Relaxed point defects in Ca2GaSi3 (Imm2)

Each is one defect in a periodic cell, named by the atoms that it adds and removes. Nearby atoms may have rearranged, and its site needn't be the most stable one. Unless it was free, the lattice is the bulk crystal's, which may come from another functional.

One Ga vacancy (Ca18Ga8Si27), relaxed in r2SCAN:
53
Lattice="-6.2805 -6.3637 -6.9925 6.2805 -6.3637 -6.9925 0 -25.4547 -13.985" pbc="T T T"
Si -2.091 -33.924 -23.393
Si 2.091 -33.924 -23.393
Ga 0 -29.737 -22.181
Ca -2.086 -31.818 -21.003
Ca 2.086 -31.818 -21.003
Si 0 -25.455 -19.892
Si -4.182 -29.716 -19.819
Si 4.182 -29.716 -19.819
Si 0 -29.644 -19.817
Si -4.182 -27.584 -18.705
Si 4.182 -27.584 -18.705
Si 0 -27.509 -18.686
Si 0 -23.4 -18.686
Ca -2.085 -25.455 -17.553
Ca 2.085 -25.455 -17.553
Si 0 -27.583 -16.378
Si -4.19 -23.349 -16.4
Si 0 -23.327 -16.378
Si 4.19 -23.349 -16.4
Si 0 -19.091 -16.408
Ga -2.1 -23.267 -15.189
Ga 2.1 -23.267 -15.189
Ga -2.107 -19.091 -15.234
Ga 2.107 -19.091 -15.234
Ca 0 -25.455 -13.998
Ca 0 -21.198 -13.997
Ca -4.209 -21.144 -14.027
Ca 4.209 -21.144 -14.027
Ca 0 -16.984 -13.997
Si -2.09 -19.091 -12.844
Si 2.09 -19.091 -12.844
Si -2.099 -14.83 -12.826
Si 2.099 -14.83 -12.826
Si -2.099 -16.962 -11.712
Si 2.099 -16.962 -11.712
Si -2.119 -12.727 -11.675
Si 2.119 -12.727 -11.675
Ca 0 -19.091 -10.563
Ca -4.184 -14.831 -10.562
Ca 4.184 -14.831 -10.562
Ca 0 -14.789 -10.532
Ca 0 -10.666 -10.532
Si -2.024 -12.727 -9.368
Si 2.024 -12.727 -9.368
Ga -4.181 -8.551 -8.197
Ga 4.181 -8.551 -8.197
Ga 0 -8.446 -8.196
Ca -2.072 -10.675 -7.034
Ca 2.072 -10.675 -7.034
Si 0 -8.538 -5.832
Si 0 -6.364 -4.726
Ca -2.096 -4.26 -3.569
Ca 2.096 -4.26 -3.569

One interstitial H atom (Ca4Ga2HSi6), relaxed in r2SCAN with the lattice free:
13
Lattice="4.2103 4.2413 0.0053 6.3281 2.1 -6.9699 -2.1094 2.1167 -6.9648" pbc="T T T"
Si 6.336 6.323 -12.809
Si 2.067 4.296 -9.417
Si 6.353 4.281 -9.412
Ga 4.203 4.184 -8.198
H 8.418 6.669 -8.099
Ca 6.358 6.281 -7.042
Si 4.184 4.255 -5.792
Si 0.001 2.117 -4.737
Si 4.209 2.098 -4.745
Ca 6.324 4.197 -3.62
Ca 2.094 4.227 -3.526
Ga 2.108 1.809 -1.238
Ca 4.162 4.186 -0.065

One interstitial F atom (Ca22FGa11Si33), relaxed in r2SCAN with the lattice free:
67
Lattice="2.1028 6.3459 -6.9907 2.1028 6.346 6.9907 12.6526 -8.473 0" pbc="T T T"
Si 4.256 4.218 -5.892
Si 12.636 -0.035 -5.841
Si 12.647 -2.149 -4.719
Si 8.427 2.094 -4.741
Si 4.218 6.317 -4.747
Ca 2.098 4.178 -3.74
Ca 6.314 -0.016 -3.602
Ca 10.529 -0.026 -3.593
Ca 6.313 4.205 -3.609
Ca 10.526 4.208 -3.609
Ca 14.746 -0.03 -3.42
Si 12.624 -2.194 -2.427
Si 8.413 -2.138 -2.436
Si 4.212 2.058 -2.447
Si 8.419 2.084 -2.441
Si 12.624 2.146 -2.446
Si 4.215 6.268 -2.446
Si 8.42 6.33 -2.441
Ga 10.515 -2.121 -1.257
Ga 14.744 2.643 -1.254
Ga 2.096 5.77 -1.254
Ga 6.317 -2.139 -1.237
Ga 6.315 2.104 -1.242
Ga 10.524 2.09 -1.242
Ga 2.1 2.392 -1.247
Ga 6.315 6.323 -1.242
Ga 10.524 6.309 -1.242
F 14.746 -0.03 -1.095
Ca 12.697 -0.039 -0.126
Ca 4.142 8.452 -0.126
Ca 8.412 -4.282 -0.039
Ca 12.559 -4.304 -0.001
Ca 0.074 0.026 -0.001
Ca 4.221 0.003 -0.039
Ca 8.419 -0.024 -0.044
Ca 4.283 4.18 0.015
Ca 8.42 4.207 -0.026
Ca 12.556 4.234 0.015
Ca 8.42 8.437 -0.044
Si 10.481 -2.15 1.099
Si 6.317 -2.139 1.13
Si 6.34 2.089 1.133
Si 10.52 2.084 1.132
Si 14.698 2.162 1.12
Si 2.141 6.251 1.12
Si 6.32 6.329 1.132
Si 10.5 6.325 1.133
Si 2.101 2.102 1.15
Si 10.518 -4.25 2.244
Si 10.537 -0.033 2.238
Si 14.746 -0.03 2.211
Si 6.302 8.447 2.238
Si 6.309 -0.026 2.25
Si 2.089 4.217 2.272
Si 6.326 4.212 2.259
Si 10.514 4.201 2.259
Ca 12.638 -2.11 3.251
Ca 4.207 2.094 3.398
Ca 8.423 2.083 3.389
Ca 12.638 2.067 3.386
Ca 4.201 6.346 3.386
Si 10.525 0.01 4.544
Si 14.746 -0.03 4.521
Si 6.324 4.205 4.555
Si 2.112 4.262 4.564
Ga 12.636 -0.324 5.744
Ga 4.221 4.189 5.734
